Relaxed structures from a DFT study of an O vacancy near the interface of SiO2 on Si0.5Ge0.5(001) strained to Si

They can include metastable forms and reference structures, such as a clean host or a free molecule. Learned potentials proposed many of the starting structures, and made any amorphous part.

A periodic cell (Ge44H6O68Si89, charge +2), relaxed in r2SCAN:
207
Lattice="10.8886 0 0 0 10.8886 0 0.5626 0.159 30.5215" pbc="T T T"
O 2.859 8.163 0.139
O 8.378 2.667 0.256
Si 4.405 4.14 0.595
Si 1.69 7.079 0.557
Si 3.94 9.322 0.6
Si 1.317 1.225 0.674
Si 7.287 1.532 0.739
Si 7.497 7.337 0.738
Si 9.137 9.099 0.716
Si 9.456 3.781 0.815
Si 2.811 5.393 1.859
Ge 5.623 8.223 1.93
Ge 5.716 2.79 2.035
Si 8.314 5.492 1.991
Ge 0.133 8.227 1.952
Si 2.816 10.879 1.994
Si 8.291 10.816 2.114
Ge 0.119 2.627 2.157
Ge 4.22 1.388 3.346
Ge 4.208 6.765 3.287
Si 1.538 4.08 3.372
Si 7.017 4.151 3.449
Ge 9.716 6.791 3.417
Si 1.492 9.548 3.403
Ge 9.631 1.271 3.537
Si 6.882 9.548 3.465
Si 2.879 8.173 4.749
Si 2.888 2.765 4.794
Ge 0.18 5.393 4.847
Ge 5.562 5.439 4.83
Si 8.309 8.191 4.801
Si 8.321 2.763 4.861
Ge 0.151 10.805 4.927
Ge 5.538 10.898 4.866
Ge 1.548 1.379 6.217
Ge 6.964 1.388 6.243
Si 4.197 4.092 6.226
Si 9.67 4.071 6.246
Ge 1.571 6.809 6.21
Ge 6.975 6.822 6.219
Si 4.162 9.515 6.208
Si 9.615 9.491 6.266
Si 8.309 5.412 7.633
Ge 5.576 8.215 7.648
Si 2.848 10.856 7.642
Ge 0.159 2.741 7.679
Ge 5.585 2.777 7.666
Si 2.876 5.425 7.668
Ge 0.155 8.168 7.652
Si 8.294 10.87 7.667
Ge 4.182 1.368 9.018
Ge 9.651 6.775 9.036
Si 1.515 9.53 9.046
Ge 9.637 1.358 9.079
Si 1.546 4.079 9.063
Si 6.986 4.1 9.057
Ge 4.209 6.819 9.073
Si 6.947 9.549 9.062
Si 8.302 8.171 10.424
Si 2.888 2.742 10.48
Si 8.301 2.766 10.502
Ge 5.615 5.426 10.498
Ge 11.033 5.392 10.481
Si 2.855 8.22 10.486
Ge 11.034 10.846 10.499
Ge 5.552 10.905 10.473
Si 9.604 9.487 11.832
Ge 1.567 1.347 11.88
Ge 6.909 1.418 11.893
Si 4.229 4.078 11.878
Si 9.652 4.084 11.907
Ge 1.54 6.786 11.863
Ge 7.018 6.815 11.896
Si 4.164 9.597 11.881
Ge 10.964 8.124 13.248
Ge 5.593 8.262 13.218
Si 8.224 10.817 13.192
Ge 11.064 2.727 13.285
Si 2.914 5.418 13.277
Ge 5.561 2.808 13.414
Si 8.341 5.424 13.362
Si 2.867 10.899 13.399
Ge 9.599 1.261 14.519
Ge 4.27 6.868 14.62
Si 1.463 9.426 14.615
Si 1.588 4.072 14.655
Si 6.92 9.556 14.683
Si 6.996 4.157 14.811
Ge 9.662 6.797 14.816
Ge 4.173 1.441 14.884
Si 10.934 10.743 15.89
Si 8.384 2.659 16.008
Si 2.809 8.116 16.026
Ge 11.173 5.381 16.134
Si 8.277 8.275 16.113
Ge 5.77 5.75 16.176
Ge 5.623 10.892 16.202
Si 3.018 3.076 16.284
O 1.09 0.93 16.549
Si 10.089 3.616 17.284
Si 4.058 4.81 17.435
Si 3.98 9.6 17.372
Si 9.46 9.778 17.422
Si 7.305 1.176 17.463
Si 1.999 6.417 17.46
Si 0.812 1.999 17.742
O 2.304 2.66 17.751
Ge 6.964 7.208 17.787
H 3.049 10.55 18.042
O 8.41 10.941 17.986
O 6.661 2.102 18.642
H 9.651 3.999 18.637
O 10.131 8.901 18.636
O 4.878 4.154 18.709
O 1.225 7.049 18.771
Si 5.351 8.568 18.906
O 11.22 1.16 19.033
Si 6.215 3.493 19.365
O 7.486 4.517 19.368
O 9.63 6.389 19.427
Si 10.731 7.598 19.43
Si 8.042 6.034 19.648
O 5.96 9.851 19.739
O 4.745 7.521 20.019
Si 10.938 1.202 20.63
O 5.813 3.141 20.869
O 11.101 8.099 20.918
O 9.347 1.136 20.982
O 0.674 2.587 21.144
O 7.796 6.325 21.233
Si 5.66 10.399 21.247
O 0.729 10.747 21.24
O 4.68 0.786 21.288
O 3.249 2.939 21.533
Si 4.572 7.651 21.64
Si 4.719 2.34 21.746
O 1.598 4.951 21.893
Si 10.969 9.4 21.877
O 7.064 10.861 21.869
O 3.051 7.244 21.991
O 4.941 9.18 22.047
Si 8.626 0.209 22.117
Si 1.77 3.329 22.066
O 9.382 9.665 22.111
O 5.548 6.647 22.431
Si 7.047 6.099 22.665
Si 2.346 6.047 22.822
O 7.029 4.538 23.115
O 5.242 2.519 23.268
O 0.814 9.128 23.279
O 8.796 0.918 23.551
O 1.479 2.816 23.566
O 3.501 5.218 23.599
O 1.369 6.661 23.946
O 7.714 6.959 23.864
Si 6.249 3.492 24.089
H 1.954 3.205 24.307
Si 0.685 8.031 24.455
O 10.037 7.717 24.749
O 7.259 2.551 24.927
Si 8.13 1.189 24.99
Si 3.958 5.101 25.134
O 5.387 4.359 25.154
Si 8.597 7.202 25.196
O 7.214 10.794 25.416
O 2.791 4.185 25.806
O 4.068 6.559 25.813
O 1.366 8.589 25.794
O 9.35 1.415 26.03
O 8.73 5.793 26.009
O 7.976 8.347 26.171
O 5.455 8.826 26.19
H 2.829 10.588 26.344
Si 6.904 9.541 26.4
O 0.793 2.671 26.652
Si 4.567 7.656 26.893
Si 2.163 9.419 26.924
Si 10.189 2.224 27.134
Si 2.071 3.548 27.099
O 9.396 3.6 27.494
Si 8.996 5.177 27.478
O 3.278 8.393 27.549
O 3.153 2.602 27.84
O 5.317 4.159 27.913
O 6.939 10.154 27.915
O 5.442 6.843 28.007
O 1.664 4.759 28.085
O 1.125 9.935 28.067
O 5.432 1.461 28.245
O 10.214 6.029 28.173
O 7.64 5.349 28.343
O 10.389 1.189 28.382
Si 4.604 2.823 28.501
Si 6.052 5.457 28.574
Si 6.19 0.225 28.97
Si 0.61 5.528 29.024
Si 11.042 10.754 29.058
O 9.917 9.741 29.672
O 1.424 6.724 29.762
H 7.761 7.256 29.833
O 5.115 10.223 29.807
O 7.275 0.892 29.97
O 4.446 3.123 30.098
O 10.935 4.482 30.118
H 2.443 2.278 30.188
O 5.772 5.391 30.189
O 0.953 0.299 30.403

A periodic cell (Ge44H6O68Si89), relaxed in r2SCAN:
207
Lattice="10.8886 0 0 0 10.8886 0 0.5626 0.159 30.5215" pbc="T T T"
O 2.859 8.182 0.141
O 8.373 2.689 0.256
Si 4.402 4.153 0.627
Si 1.69 7.103 0.59
Si 3.926 9.345 0.641
Si 1.317 1.264 0.706
Si 7.284 1.557 0.766
Si 9.438 3.806 0.846
Si 7.499 7.376 0.767
Si 9.143 9.124 0.759
Si 2.805 5.413 1.865
Si 2.807 0.019 2.014
Si 8.31 5.523 2.002
Ge 0.145 8.255 1.972
Ge 5.621 8.259 1.952
Ge 5.725 2.818 2.052
Si 8.287 10.847 2.126
Ge 0.104 2.659 2.178
Ge 4.205 6.79 3.31
Ge 4.221 1.42 3.367
Si 1.536 4.113 3.398
Ge 9.711 6.822 3.433
Si 1.492 9.583 3.44
Si 7.022 4.186 3.475
Si 6.883 9.585 3.494
Ge 9.624 1.295 3.57
Si 2.884 8.21 4.75
Si 2.902 2.808 4.796
Ge 5.566 5.467 4.834
Si 8.316 8.23 4.804
Ge 5.54 0.047 4.88
Si 8.328 2.801 4.862
Ge 0.176 5.437 4.854
Ge 0.158 10.848 4.941
Ge 1.572 1.424 6.231
Ge 1.569 6.861 6.222
Ge 6.982 6.859 6.225
Si 4.165 9.549 6.226
Ge 6.973 1.435 6.258
Si 4.208 4.13 6.251
Si 9.672 4.109 6.26
Si 9.626 9.525 6.284
Si 2.884 5.484 7.646
Si 8.31 5.452 7.626
Ge 5.594 8.257 7.635
Si 2.859 10.896 7.642
Ge 0.19 2.802 7.658
Ge 5.597 2.813 7.674
Ge 0.166 8.223 7.666
Si 8.314 10.916 7.651
Ge 4.202 1.393 9.042
Ge 9.661 6.809 9.038
Si 6.973 9.59 9.048
Ge 9.68 1.407 9.053
Si 1.579 4.134 9.056
Si 6.993 4.147 9.072
Ge 4.194 6.892 9.07
Si 1.527 9.594 9.079
Si 8.32 8.222 10.399
Si 2.892 2.78 10.461
Si 8.365 2.813 10.451
Ge 0.197 5.457 10.45
Ge 5.568 5.469 10.454
Si 2.882 8.312 10.508
Ge 5.594 10.924 10.461
Ge 11.055 10.93 10.51
Ge 7.006 1.429 11.834
Ge 6.965 6.874 11.82
Si 9.625 9.549 11.814
Ge 1.6 1.424 11.942
Si 4.213 4.109 11.871
Si 9.742 4.113 11.859
Ge 1.56 6.863 11.875
Si 4.204 9.688 11.943
Si 8.363 5.479 13.14
Ge 5.584 8.279 13.24
Ge 11.021 8.271 13.239
Si 8.263 10.841 13.204
Ge 5.661 2.836 13.264
Ge 11.086 2.791 13.348
Si 2.878 5.437 13.275
Si 2.972 0.178 13.477
Ge 9.657 1.253 14.568
Si 7.115 4.175 14.591
Ge 4.259 6.829 14.623
Ge 9.485 6.955 14.581
Si 1.571 9.545 14.646
Si 6.897 9.607 14.694
Si 1.519 4.231 14.767
Ge 4.41 1.683 14.992
Si 8.262 2.608 15.937
Ge 10.818 5.558 15.933
Ge 5.773 5.539 16.003
Si 2.795 8.08 16.02
Si 11.084 10.842 15.973
Si 8.195 8.248 16.066
Ge 5.626 10.901 16.267
O 1.127 1.094 16.742
Si 4.576 3.615 16.698
Si 2.444 4.239 17.028
Si 9.884 3.72 17.119
Si 1.613 6.458 17.294
Si 9.55 9.669 17.33
Si 3.962 9.558 17.391
Si 7.403 1.054 17.542
Ge 6.874 7.047 17.717
Si 0.599 2.209 17.81
O 8.531 10.82 17.907
O 5.349 3.282 18.102
H 3.021 10.481 18.088
O 1.851 3.189 18.177
H 9.486 4.167 18.459
O 10.112 8.822 18.616
O 1.128 6.968 18.782
Si 5.33 8.47 18.888
O 7.171 1.788 18.994
O 10.944 1.343 19.065
Si 6.417 3.189 19.306
O 7.474 4.415 19.425
Si 10.655 7.534 19.445
O 9.543 6.346 19.484
Si 7.957 5.964 19.633
O 6.001 9.717 19.758
O 4.705 7.444 20.019
Si 10.763 1.222 20.657
O 5.601 3.163 20.683
O 11.041 8.051 20.926
O 9.193 1.119 21.068
O 0.585 10.726 21.148
O 4.652 0.752 21.152
O 7.661 6.321 21.203
Si 5.601 10.337 21.212
O 0.518 2.545 21.292
O 3.122 2.841 21.526
Si 4.625 2.301 21.635
Si 4.483 7.62 21.623
Si 10.881 9.379 21.834
O 1.51 4.899 21.939
O 2.964 7.193 21.956
O 4.788 9.171 22.002
O 6.95 10.782 21.963
Si 1.68 3.278 22.124
O 9.289 9.595 22.083
Si 8.521 0.13 22.166
O 5.465 6.678 22.486
Si 6.962 6.098 22.652
Si 2.262 6.025 22.825
O 5.21 2.482 23.137
O 6.938 4.525 23.062
O 0.75 9.155 23.237
O 8.76 0.784 23.616
O 1.468 2.794 23.648
O 3.425 5.213 23.607
O 1.298 6.684 23.935
O 7.671 6.92 23.857
Si 6.176 3.447 24.012
H 1.939 3.226 24.368
Si 0.622 8.068 24.425
O 9.97 7.767 24.721
O 7.202 2.519 24.84
Si 8.078 1.17 25.016
O 5.304 4.273 25.102
Si 3.912 5.081 25.131
Si 8.55 7.207 25.186
O 7.141 10.811 25.486
O 2.736 4.201 25.826
O 4.085 6.536 25.801
O 1.312 8.637 25.754
O 9.291 1.466 26.043
O 8.735 5.813 26.009
O 7.908 8.342 26.159
O 5.396 8.837 26.231
Si 6.85 9.538 26.45
H 2.829 10.571 26.356
O 0.763 2.685 26.692
Si 4.52 7.641 26.906
Si 2.116 9.42 26.917
Si 2.045 3.56 27.139
Si 10.149 2.246 27.161
O 9.365 3.629 27.508
Si 8.988 5.211 27.492
O 3.195 8.345 27.522
O 3.152 2.621 27.848
O 5.323 4.168 27.909
O 5.393 6.845 28.024
O 1.079 9.956 28.043
O 6.912 10.135 27.963
O 1.652 4.777 28.116
O 5.426 1.467 28.241
O 10.215 6.053 28.173
O 7.621 5.403 28.331
O 10.34 1.192 28.384
Si 4.608 2.834 28.515
Si 6.035 5.469 28.594
Si 6.174 0.24 29.009
Si 0.598 5.556 29.058
Si 11.027 10.776 29.075
O 9.922 9.763 29.702
O 1.412 6.752 29.784
O 5.085 10.257 29.834
H 7.759 7.307 29.858
O 7.264 0.924 29.982
O 4.463 3.137 30.103
O 10.905 4.504 30.126
H 2.452 2.338 30.242
O 5.768 5.399 30.198
O 0.983 0.352 30.368

A periodic cell (Ge44H6O68Si89), relaxed in r2SCAN:
207
Lattice="10.8886 0 0 0 10.8886 0 0.5626 0.159 30.5215" pbc="T T T"
O 2.858 8.165 0.134
O 8.371 2.673 0.251
Si 4.4 4.146 0.629
Si 1.688 7.088 0.585
Si 3.931 9.325 0.625
Si 1.317 1.247 0.709
Si 9.139 9.109 0.747
Si 7.279 1.545 0.764
Si 9.441 3.788 0.838
Si 7.499 7.355 0.761
Si 2.797 5.396 1.863
Ge 5.616 8.234 1.942
Si 8.308 5.501 1.999
Ge 0.137 8.234 1.966
Si 2.808 10.883 2.006
Ge 5.718 2.803 2.053
Si 8.276 10.826 2.119
Ge 0.097 2.636 2.175
Ge 4.198 6.769 3.305
Ge 4.212 1.395 3.364
Si 1.527 4.088 3.393
Ge 9.707 6.799 3.433
Si 1.485 9.559 3.434
Si 7.014 4.167 3.478
Si 6.873 9.56 3.485
Ge 9.612 1.272 3.563
Si 2.871 8.18 4.746
Si 2.88 2.775 4.793
Ge 5.547 5.442 4.835
Si 8.299 8.201 4.798
Si 8.315 2.772 4.862
Ge 0.167 5.402 4.854
Ge 0.138 10.817 4.933
Ge 5.527 10.905 4.875
Ge 1.541 1.393 6.229
Si 4.183 4.096 6.245
Ge 1.563 6.823 6.22
Ge 6.965 6.834 6.226
Si 4.148 9.518 6.222
Ge 6.955 1.403 6.255
Si 9.658 4.076 6.263
Si 9.603 9.495 6.279
Si 8.292 5.419 7.622
Ge 0.142 8.178 7.645
Ge 5.57 8.224 7.64
Si 2.831 10.863 7.63
Ge 0.152 2.753 7.673
Ge 5.575 2.784 7.661
Si 2.86 5.433 7.658
Si 8.281 10.876 7.656
Ge 4.17 1.37 9.018
Ge 9.64 6.778 9.035
Si 1.502 9.54 9.05
Ge 9.626 1.363 9.077
Si 1.533 4.09 9.071
Si 6.974 4.109 9.063
Ge 4.198 6.825 9.072
Si 6.937 9.56 9.066
Si 8.294 8.179 10.403
Si 2.877 2.749 10.458
Si 8.293 2.774 10.479
Ge 5.598 5.431 10.481
Ge 11.014 5.396 10.467
Si 2.846 8.23 10.463
Ge 5.537 10.909 10.457
Ge 11.017 10.852 10.483
Ge 1.528 6.797 11.85
Si 9.589 9.493 11.825
Ge 1.554 1.357 11.87
Ge 6.901 1.423 11.881
Si 4.212 4.083 11.872
Si 9.638 4.087 11.903
Ge 7.006 6.824 11.882
Si 4.152 9.602 11.875
Ge 10.953 8.134 13.223
Ge 5.584 8.27 13.19
Si 8.21 10.824 13.173
Ge 11.053 2.736 13.258
Si 2.897 5.426 13.251
Si 8.323 5.43 13.333
Ge 5.55 2.813 13.387
Si 2.851 10.905 13.372
Ge 9.594 1.264 14.503
Si 1.572 4.082 14.64
Ge 4.261 6.875 14.599
Si 1.446 9.434 14.601
Si 6.902 9.562 14.667
Si 6.985 4.158 14.789
Ge 9.646 6.806 14.791
Ge 4.162 1.446 14.866
Si 10.92 10.746 15.872
Si 8.368 2.663 15.979
Si 2.797 8.122 15.999
Ge 11.153 5.394 16.103
Ge 5.756 5.745 16.148
Si 8.262 8.278 16.083
Ge 5.607 10.898 16.181
Si 3.003 3.079 16.251
O 1.079 0.913 16.565
Si 10.074 3.622 17.253
Si 7.292 1.181 17.435
Si 4.045 4.809 17.402
Si 1.981 6.423 17.424
Si 3.967 9.601 17.356
Si 9.439 9.78 17.39
Si 0.799 2.015 17.721
O 2.292 2.672 17.733
Ge 6.946 7.212 17.761
H 3.04 10.544 18.045
O 8.396 10.947 17.973
O 6.655 2.103 18.634
H 9.633 4.001 18.609
O 10.108 8.91 18.623
O 4.859 4.153 18.692
O 1.209 7.054 18.75
Si 5.34 8.568 18.882
O 11.215 1.205 19.041
Si 6.198 3.497 19.338
O 7.467 4.523 19.368
O 9.614 6.394 19.423
Si 10.715 7.604 19.399
Si 8.02 6.047 19.622
O 5.953 9.845 19.736
O 4.742 7.526 20.018
Si 10.921 1.217 20.626
O 5.793 3.149 20.849
O 11.089 8.103 20.895
O 9.33 1.144 20.983
O 0.65 2.587 21.189
O 7.782 6.333 21.221
Si 5.647 10.401 21.233
O 0.708 10.753 21.229
O 4.667 0.79 21.278
O 3.234 2.937 21.541
Si 4.567 7.659 21.631
Si 4.71 2.346 21.73
O 1.589 4.952 21.913
Si 10.949 9.4 21.851
O 7.045 10.868 21.869
O 3.048 7.244 21.992
O 4.924 9.19 22.044
Si 8.61 0.209 22.108
Si 1.761 3.331 22.087
O 9.362 9.663 22.091
O 5.544 6.666 22.441
Si 7.044 6.111 22.654
Si 2.342 6.054 22.829
O 7.017 4.55 23.109
O 5.239 2.524 23.252
O 0.791 9.13 23.258
O 8.788 0.904 23.55
O 1.49 2.826 23.594
O 3.494 5.226 23.611
O 1.363 6.675 23.948
O 7.722 6.962 23.857
Si 6.241 3.497 24.078
H 1.961 3.226 24.332
Si 0.677 8.049 24.449
O 10.033 7.73 24.76
O 7.257 2.556 24.908
Si 8.129 1.194 24.989
Si 3.954 5.106 25.147
O 5.378 4.353 25.151
Si 8.591 7.211 25.201
O 7.209 10.806 25.428
O 2.784 4.199 25.82
O 4.077 6.567 25.814
O 1.373 8.626 25.77
O 9.355 1.436 26.015
O 8.725 5.806 26.015
O 7.964 8.36 26.166
O 5.447 8.838 26.204
Si 6.896 9.555 26.419
H 2.838 10.601 26.366
O 0.79 2.687 26.665
Si 4.562 7.662 26.906
Si 2.155 9.433 26.931
Si 10.184 2.235 27.141
Si 2.067 3.564 27.123
O 9.382 3.61 27.484
Si 8.991 5.189 27.49
O 3.26 8.391 27.543
O 3.153 2.617 27.85
O 5.314 4.168 27.916
O 6.933 10.168 27.927
O 5.435 6.848 28.013
O 1.656 4.777 28.097
O 1.101 9.943 28.054
O 5.421 1.463 28.243
O 10.213 6.035 28.172
O 7.63 5.361 28.341
O 10.373 1.188 28.372
Si 4.606 2.83 28.521
Si 6.044 5.462 28.596
Si 6.179 0.235 28.995
Si 0.601 5.54 29.051
Si 11.038 10.765 29.073
O 9.923 9.757 29.692
O 1.412 6.737 29.778
O 5.104 10.226 29.815
H 7.76 7.283 29.852
O 7.262 0.915 29.978
O 4.462 3.13 30.108
O 10.914 4.482 30.119
H 2.453 2.319 30.243
O 5.764 5.396 30.199
O 0.981 0.334 30.377

A periodic cell (Ge44H6O68Si89, charge +1, net moment 1 μB), relaxed in r2SCAN:
207
Lattice="10.8886 0 0 0 10.8886 0 0.5626 0.159 30.5215" pbc="T T T"
O 2.87 8.155 0.134
O 8.387 2.661 0.251
Si 4.414 4.135 0.61
Si 1.7 7.075 0.569
Si 3.948 9.314 0.611
Si 1.329 1.227 0.69
Si 7.295 1.53 0.749
Si 7.51 7.337 0.747
Si 9.15 9.096 0.729
Si 9.46 3.776 0.825
Si 2.816 5.386 1.859
Ge 5.632 8.219 1.934
Ge 5.729 2.788 2.041
Si 8.323 5.488 1.993
Ge 0.147 8.222 1.956
Si 2.825 10.872 1.998
Si 8.295 10.812 2.114
Ge 0.12 2.623 2.164
Ge 4.215 6.758 3.294
Ge 4.229 1.383 3.353
Si 1.545 4.075 3.381
Ge 9.724 6.786 3.422
Si 1.5 9.545 3.416
Ge 9.633 1.262 3.548
Si 7.028 4.15 3.461
Si 6.89 9.545 3.473
Si 2.887 8.168 4.746
Si 2.896 2.761 4.792
Ge 0.186 5.389 4.848
Ge 5.567 5.432 4.831
Si 8.316 8.187 4.798
Si 8.33 2.759 4.859
Ge 0.157 10.802 4.928
Ge 5.545 10.893 4.868
Ge 1.557 1.377 6.221
Ge 6.972 1.387 6.247
Si 4.203 4.086 6.233
Ge 1.579 6.807 6.213
Ge 6.983 6.82 6.22
Si 4.168 9.508 6.213
Si 9.676 4.065 6.253
Si 9.621 9.485 6.271
Si 8.313 5.407 7.627
Ge 0.161 8.164 7.647
Ge 5.585 8.211 7.642
Si 2.852 10.851 7.635
Ge 0.168 2.739 7.675
Ge 5.593 2.772 7.662
Si 2.881 5.42 7.662
Si 8.3 10.864 7.66
Ge 4.188 1.361 9.016
Ge 9.658 6.768 9.034
Si 1.521 9.526 9.047
Ge 9.644 1.352 9.076
Si 1.552 4.076 9.065
Si 6.993 4.096 9.059
Ge 4.216 6.813 9.071
Si 6.955 9.546 9.062
Si 8.31 8.166 10.412
Si 2.895 2.737 10.468
Si 8.31 2.761 10.489
Ge 5.619 5.42 10.489
Ge 11.036 5.386 10.473
Si 2.863 8.216 10.474
Ge 11.038 10.84 10.49
Ge 5.558 10.898 10.464
Si 9.609 9.481 11.828
Ge 1.573 1.344 11.874
Ge 6.917 1.412 11.886
Si 4.233 4.071 11.874
Si 9.658 4.077 11.905
Ge 1.547 6.783 11.855
Ge 7.025 6.811 11.888
Si 4.171 9.591 11.877
Ge 10.971 8.119 13.233
Ge 5.601 8.257 13.202
Si 8.229 10.812 13.18
Ge 11.071 2.723 13.269
Si 2.919 5.413 13.263
Si 8.345 5.419 13.346
Ge 5.569 2.802 13.399
Si 2.872 10.893 13.384
Ge 9.609 1.254 14.509
Si 1.593 4.068 14.646
Ge 4.279 6.862 14.609
Si 1.467 9.421 14.606
Si 6.924 9.55 14.673
Si 7.004 4.149 14.798
Ge 9.667 6.792 14.803
Ge 4.181 1.435 14.874
Si 10.939 10.735 15.877
Si 8.388 2.652 15.991
Si 2.816 8.11 16.01
Ge 11.176 5.378 16.117
Si 8.283 8.269 16.095
Ge 5.777 5.739 16.16
Ge 5.628 10.886 16.189
Si 3.024 3.068 16.265
O 1.098 0.911 16.552
Si 10.095 3.608 17.266
Si 7.312 1.169 17.447
Si 4.065 4.799 17.417
Si 2.003 6.412 17.44
Si 3.986 9.592 17.361
Si 9.463 9.771 17.404
Si 0.818 1.996 17.727
O 2.311 2.655 17.739
Ge 6.969 7.203 17.772
H 3.057 10.539 18.04
O 8.416 10.936 17.978
O 6.671 2.094 18.635
H 9.655 3.989 18.621
O 10.133 8.897 18.628
O 4.881 4.144 18.7
O 1.23 7.043 18.759
Si 5.357 8.559 18.891
O 11.23 1.17 19.032
Si 6.22 3.486 19.35
O 7.489 4.513 19.367
O 9.636 6.383 19.423
Si 10.736 7.593 19.413
Si 8.045 6.033 19.633
O 5.968 9.84 19.735
O 4.755 7.515 20.015
Si 10.945 1.199 20.623
O 5.818 3.134 20.857
O 11.107 8.092 20.906
O 9.354 1.131 20.981
O 0.679 2.577 21.159
O 7.803 6.322 21.225
Si 5.667 10.39 21.238
O 0.734 10.74 21.231
O 4.687 0.778 21.284
O 3.257 2.93 21.532
Si 4.582 7.645 21.632
Si 4.729 2.334 21.737
O 1.608 4.943 21.896
Si 10.973 9.391 21.862
O 7.069 10.855 21.865
O 3.062 7.236 21.991
O 4.949 9.174 22.044
Si 8.632 0.201 22.111
Si 1.781 3.321 22.07
O 9.388 9.656 22.103
O 5.557 6.643 22.43
Si 7.058 6.096 22.656
Si 2.356 6.041 22.822
O 7.038 4.535 23.109
O 5.253 2.516 23.259
O 0.819 9.119 23.266
O 8.802 0.905 23.548
O 1.499 2.813 23.574
O 3.509 5.212 23.602
O 1.377 6.656 23.943
O 7.726 6.952 23.859
Si 6.258 3.487 24.081
H 1.972 3.208 24.314
Si 0.692 8.029 24.448
O 10.045 7.714 24.746
O 7.27 2.546 24.918
Si 8.141 1.184 24.987
O 5.397 4.352 25.149
Si 3.968 5.096 25.137
Si 8.605 7.199 25.195
O 7.222 10.793 25.419
O 2.803 4.183 25.812
O 4.082 6.556 25.809
O 1.377 8.593 25.782
O 9.363 1.416 26.021
O 8.74 5.793 26.01
O 7.983 8.347 26.165
O 5.464 8.823 26.194
H 2.84 10.584 26.346
Si 6.912 9.54 26.407
O 0.803 2.671 26.654
Si 4.576 7.651 26.895
Si 2.168 9.416 26.923
Si 10.199 2.221 27.135
Si 2.08 3.547 27.108
O 9.402 3.597 27.485
Si 9.005 5.175 27.482
O 3.281 8.385 27.542
O 3.161 2.6 27.846
O 5.325 4.154 27.912
O 6.947 10.153 27.918
O 5.449 6.836 28.005
O 1.67 4.761 28.086
O 1.124 9.93 28.058
O 5.435 1.452 28.243
O 10.223 6.024 28.172
O 7.645 5.344 28.339
O 10.395 1.182 28.375
Si 4.615 2.818 28.51
Si 6.058 5.45 28.581
Si 6.196 0.222 28.98
Si 0.617 5.526 29.035
Si 11.053 10.751 29.062
O 9.932 9.741 29.68
O 1.431 6.721 29.768
H 7.773 7.26 29.84
O 5.123 10.215 29.81
O 7.28 0.896 29.971
O 4.465 3.118 30.101
O 10.937 4.473 30.116
H 2.46 2.29 30.215
O 5.778 5.386 30.191
O 0.98 0.307 30.388
